Relaxed structures: I4/mmm Sr2TiO4(110) on P63mc CdSe(11-20)

3 cells of Sr2TiO4(110) on 2 of CdSe(11-20), with [1-1-1] along [0001]; the film is strained by +3.0% and −0.9% in the plane and −0.4% along its normal. The learned potential PET-MAD placed the film on the substrate, for up to three pairs of terminations. DFT then relaxed up to 6 Å on each side of the interface, with the rest of the substrate held and the rest of the film rigid, and the same atoms of each slab alone.

The interface (44 Cd, 84 O, 44 Se, 42 Sr and 21 Ti atoms), relaxed in r2SCAN+rVV10:
235
Lattice="7.0487 0 0 0 14.9942 0 0 0 56" pbc="T T F"
Se 0.739 2.359 7.049
Se 4.264 5.131 7.049
Se 0.739 9.856 7.049
Se 4.264 12.628 7.049
Cd 3.142 2.926 7.745
Cd 6.669 4.565 7.744
Cd 3.142 10.423 7.745
Cd 6.669 12.062 7.744
Cd 7.027 1.241 9.29
Cd 3.5 6.252 9.29
Cd 7.027 8.738 9.29
Cd 3.5 13.749 9.29
Se 4.348 1.275 9.385
Se 0.823 6.218 9.384
Se 4.348 8.772 9.385
Se 0.823 13.715 9.384
Se 0.837 2.482 11.498
Se 4.361 5.013 11.499
Se 0.837 9.98 11.498
Se 4.361 12.511 11.499
Cd 3.493 2.511 11.565
Cd 7.017 4.984 11.565
Cd 3.493 10.008 11.565
Cd 7.017 12.481 11.565
Se 4.394 1.25 13.685
Cd 7.047 1.25 13.685
Se 0.87 6.248 13.685
Cd 3.523 6.248 13.685
Se 4.394 8.747 13.685
Cd 7.047 8.747 13.685
Se 0.87 13.745 13.685
Cd 3.523 13.745 13.685
Se 0.87 2.499 15.849
Cd 3.523 2.499 15.849
Se 4.394 4.998 15.849
Cd 7.047 4.998 15.849
Se 0.87 9.996 15.849
Cd 3.523 9.996 15.849
Se 4.394 12.495 15.849
Cd 7.047 12.495 15.849
Se 4.394 1.25 18.014
Cd 7.047 1.25 18.014
Se 0.87 6.248 18.014
Cd 3.523 6.248 18.014
Se 4.394 8.747 18.014
Cd 7.047 8.747 18.014
Se 0.87 13.745 18.014
Cd 3.523 13.745 18.014
Se 0.87 2.499 20.178
Cd 3.523 2.499 20.178
Se 4.394 4.998 20.178
Cd 7.047 4.998 20.178
Se 0.87 9.996 20.178
Cd 3.523 9.996 20.178
Se 4.394 12.495 20.178
Cd 7.047 12.495 20.178
Se 4.394 1.25 22.342
Cd 7.047 1.25 22.342
Se 0.87 6.248 22.342
Cd 3.523 6.248 22.342
Se 4.394 8.747 22.342
Cd 7.047 8.747 22.342
Se 0.87 13.745 22.342
Cd 3.523 13.745 22.342
Se 0.919 2.58 24.421
Cd 3.493 10.072 24.441
Cd 3.564 2.448 24.541
Se 4.389 4.971 24.516
Se 0.852 9.959 24.528
Cd 7.042 12.447 24.451
Se 4.406 12.534 24.496
Cd 0.002 5.071 24.566
Se 4.366 8.694 26.5
Se 0.939 13.83 26.496
Cd 0.098 1.337 26.578
Cd 3.361 6.273 26.556
Se 4.509 1.238 26.719
Cd 7.014 8.692 26.689
Cd 3.57 13.693 26.737
Se 0.751 6.173 26.862
Cd 6.997 12.396 28.389
Cd 3.784 2.98 28.56
Cd 3.318 9.773 28.62
Se 1.196 2.506 28.654
Se 4.354 12.243 28.743
Cd 6.772 4.662 28.935
Se 0.663 9.919 28.899
Se 4.273 5.54 28.958
O 5.234 2.751 30.341
O 3.228 8.22 30.288
O 0.691 13.031 30.378
O 6.68 5.094 31.262
Sr 5.489 7.555 31.355
Ti 4.806 4.113 31.511
Sr 1.989 6.112 31.466
Sr 3.026 12.607 31.52
Sr 4.19 0.959 31.646
Sr 0.708 2.607 31.625
Ti 2.52 9.207 31.631
Sr 6.46 11.152 31.573
Ti 0.182 14.21 31.65
O 2.998 3.625 31.729
O 1.841 0.22 31.762
O 0.744 8.373 31.795
O 4.148 10.325 31.76
O 5.338 13.667 31.75
O 4.297 5.782 32.643
O 6.478 0.807 32.711
O 1.685 10.765 32.66
O 5.413 3.247 33.001
O 3.097 8.183 33.022
O 0.615 13.193 33.076
Ti 6.031 1.796 34.242
O 1.89 5.95 34.175
Ti 3.737 6.782 34.199
Ti 1.313 11.759 34.23
Sr 1.86 0.039 34.325
O 4.174 1.016 34.262
O 0.783 2.659 34.294
Sr 3.128 3.57 34.292
Sr 6.576 5.068 34.272
O 5.522 7.613 34.311
Sr 0.787 8.525 34.281
Sr 4.234 10.036 34.306
O 6.513 10.991 34.302
O 3.106 12.629 34.254
Sr 5.448 13.544 34.307
O 6.623 0.522 35.548
O 4.293 5.503 35.535
O 1.935 10.503 35.538
O 3.092 7.992 35.648
O 5.436 3.021 35.652
O 0.741 13.005 35.671
O 1.98 0.092 36.966
Sr 4.324 1.059 36.969
Sr 0.677 2.513 36.969
O 3.02 3.48 36.967
Ti 4.849 4.286 36.968
O 6.679 5.09 36.966
Sr 1.974 6.057 36.969
Sr 5.376 7.511 36.969
O 0.671 8.478 36.967
Ti 2.499 9.284 36.968
O 4.329 10.088 36.966
Sr 6.673 11.056 36.969
Sr 3.026 12.509 36.969
O 5.37 13.476 36.967
Ti 0.15 14.282 36.968
O 6.612 0.537 38.334
O 5.436 3.036 38.334
O 4.262 5.535 38.334
O 3.087 8.034 38.334
O 1.913 10.533 38.334
O 0.737 13.032 38.334
Sr 1.852 0.014 39.702
O 4.195 0.981 39.7
Ti 6.024 1.787 39.701
O 0.805 2.591 39.699
Sr 3.149 3.558 39.701
Sr 6.551 5.012 39.702
O 1.845 5.979 39.7
Ti 3.674 6.785 39.701
O 5.504 7.589 39.699
Sr 0.799 8.556 39.701
Sr 4.201 10.01 39.702
O 6.545 10.978 39.7
Ti 1.325 11.783 39.701
O 3.154 12.587 39.699
Sr 5.498 13.555 39.701
O 6.611 0.537 41.067
O 5.437 3.036 41.067
O 4.262 5.535 41.067
O 3.088 8.034 41.067
O 1.912 10.533 41.067
O 0.738 13.032 41.067
O 1.98 0.092 42.432
Sr 4.324 1.059 42.434
Sr 0.677 2.513 42.434
O 3.02 3.48 42.433
Ti 4.849 4.286 42.433
O 6.679 5.09 42.432
Sr 1.974 6.057 42.434
Sr 5.376 7.511 42.434
O 0.671 8.478 42.433
Ti 2.499 9.284 42.433
O 4.329 10.088 42.432
Sr 6.673 11.056 42.434
Sr 3.026 12.509 42.434
O 5.37 13.476 42.433
Ti 0.15 14.282 42.433
O 5.444 3.01 43.736
O 3.094 8.008 43.736
O 0.745 13.006 43.736
O 6.634 0.521 43.85
O 4.284 5.52 43.85
O 1.935 10.518 43.85
Sr 1.844 0.03 45.122
Sr 3.147 3.564 45.138
Sr 6.543 5.028 45.122
Sr 0.797 8.562 45.138
Sr 4.194 10.026 45.122
Sr 5.497 13.56 45.138
O 4.174 0.976 45.163
Ti 6.036 1.757 45.189
O 0.796 2.647 45.184
O 1.825 5.974 45.163
Ti 3.687 6.755 45.189
O 5.495 7.645 45.184
O 6.524 10.972 45.163
Ti 1.337 11.754 45.189
O 3.146 12.643 45.184
O 5.339 3.189 46.346
O 2.989 8.187 46.346
O 0.639 13.185 46.346
O 6.504 0.732 46.664
O 4.155 5.73 46.664
O 1.805 10.728 46.664
Sr 4.271 0.969 47.831
Sr 0.769 2.503 47.842
Sr 1.921 5.967 47.831
Sr 5.468 7.501 47.842
Sr 6.62 10.965 47.831
Sr 3.118 12.499 47.842
O 1.832 0.207 47.866
O 3.041 3.641 47.902
Ti 4.959 4.052 47.9
O 6.531 5.205 47.866
O 0.692 8.639 47.902
Ti 2.609 9.05 47.9
O 4.182 10.204 47.866
O 5.391 13.637 47.902
Ti 0.26 14.048 47.9
O 5.568 2.752 48.949
O 3.218 7.75 48.949
O 0.869 12.748 48.949

The strained slab of I4/mmm Sr2TiO4(110) alone (84 O, 42 Sr and 21 Ti atoms), relaxed in r2SCAN+rVV10:
147
Lattice="7.0487 0 0 0 14.9942 0 0 0 32" pbc="T T F"
O 5.564 2.769 6.762
O 3.215 7.768 6.762
O 0.865 12.765 6.762
O 3.042 3.637 7.826
Ti 4.957 4.064 7.813
O 0.692 8.635 7.827
Ti 2.607 9.062 7.813
O 5.391 13.633 7.827
Ti 0.258 14.06 7.813
O 1.841 0.208 7.857
Sr 4.268 0.987 7.883
Sr 0.761 2.519 7.864
O 6.54 5.206 7.857
Sr 1.918 5.986 7.883
Sr 5.46 7.517 7.864
O 4.19 10.205 7.857
Sr 6.618 10.983 7.883
Sr 3.111 12.515 7.865
O 6.51 0.736 9.035
O 4.16 5.734 9.035
O 1.811 10.732 9.035
O 5.343 3.189 9.359
O 2.994 8.188 9.36
O 0.644 13.185 9.359
O 4.176 0.975 10.534
Ti 6.041 1.764 10.516
O 0.8 2.652 10.513
O 1.826 5.974 10.534
Ti 3.692 6.762 10.516
O 5.5 7.649 10.514
O 6.526 10.972 10.534
Ti 1.341 11.76 10.516
O 3.15 12.647 10.513
Sr 1.852 0.037 10.583
Sr 3.143 3.569 10.568
Sr 6.551 5.035 10.583
Sr 0.794 8.566 10.568
Sr 4.201 10.034 10.583
Sr 5.493 13.565 10.568
O 6.636 0.528 11.855
O 4.286 5.526 11.855
O 1.936 10.524 11.855
O 5.446 3.015 11.961
O 3.096 8.013 11.961
O 0.747 13.011 11.961
O 1.983 0.095 13.267
Sr 4.327 1.063 13.269
Sr 0.68 2.517 13.269
O 3.024 3.484 13.267
Ti 4.853 4.29 13.268
O 6.682 5.093 13.267
Sr 1.978 6.061 13.269
Sr 5.38 7.515 13.269
O 0.674 8.482 13.267
Ti 2.503 9.288 13.268
O 4.333 10.091 13.267
Sr 6.677 11.059 13.269
Sr 3.03 12.513 13.269
O 5.373 13.48 13.267
Ti 0.153 14.286 13.268
O 6.616 0.54 14.635
O 5.44 3.04 14.634
O 4.266 5.538 14.635
O 3.091 8.038 14.634
O 1.916 10.537 14.635
O 0.741 13.036 14.634
Sr 1.855 0.018 16.002
O 4.199 0.985 16
Ti 6.027 1.79 16.001
O 0.808 2.594 15.999
Sr 3.152 3.562 16.002
Sr 6.554 5.016 16.002
O 1.849 5.983 16
Ti 3.678 6.788 16.001
O 5.507 7.593 15.999
Sr 0.803 8.56 16.002
Sr 4.205 10.014 16.002
O 6.548 10.981 16
Ti 1.328 11.787 16.001
O 3.158 12.591 15.999
Sr 5.502 13.558 16.002
O 6.615 0.541 17.367
O 5.441 3.039 17.367
O 4.265 5.539 17.367
O 3.091 8.037 17.367
O 1.916 10.537 17.367
O 0.742 13.036 17.367
O 1.983 0.095 18.732
Sr 4.327 1.063 18.734
Sr 0.68 2.517 18.734
O 3.024 3.484 18.733
Ti 4.853 4.29 18.734
O 6.682 5.093 18.732
Sr 1.978 6.061 18.734
Sr 5.38 7.515 18.734
O 0.674 8.482 18.733
Ti 2.503 9.288 18.734
O 4.333 10.091 18.732
Sr 6.677 11.059 18.734
Sr 3.03 12.513 18.734
O 5.373 13.48 18.733
Ti 0.153 14.286 18.734
O 5.448 3.014 20.036
O 3.098 8.012 20.036
O 0.748 13.01 20.036
O 6.637 0.525 20.15
O 4.288 5.523 20.15
O 1.938 10.521 20.15
Sr 1.847 0.033 21.422
Sr 3.151 3.568 21.439
Sr 6.547 5.031 21.422
Sr 0.801 8.566 21.439
Sr 4.197 10.03 21.422
Sr 5.5 13.564 21.439
O 4.178 0.98 21.464
Ti 6.04 1.761 21.489
O 0.8 2.651 21.485
O 1.828 5.978 21.464
Ti 3.69 6.759 21.489
O 5.499 7.649 21.485
O 6.527 10.976 21.464
Ti 1.341 11.757 21.489
O 3.149 12.647 21.485
O 5.342 3.193 22.646
O 2.993 8.191 22.646
O 0.643 13.189 22.646
O 6.508 0.736 22.964
O 4.158 5.734 22.964
O 1.809 10.732 22.964
Sr 4.274 0.972 24.131
Sr 0.772 2.506 24.142
Sr 1.925 5.97 24.131
Sr 5.471 7.504 24.142
Sr 6.624 10.968 24.131
Sr 3.122 12.502 24.142
O 1.836 0.211 24.166
O 3.045 3.645 24.202
Ti 4.962 4.055 24.2
O 6.535 5.209 24.166
O 0.695 8.643 24.202
Ti 2.613 9.053 24.2
O 4.185 10.207 24.166
O 5.394 13.641 24.202
Ti 0.263 14.052 24.2
O 5.571 2.755 25.249
O 3.222 7.753 25.249
O 0.872 12.751 25.249
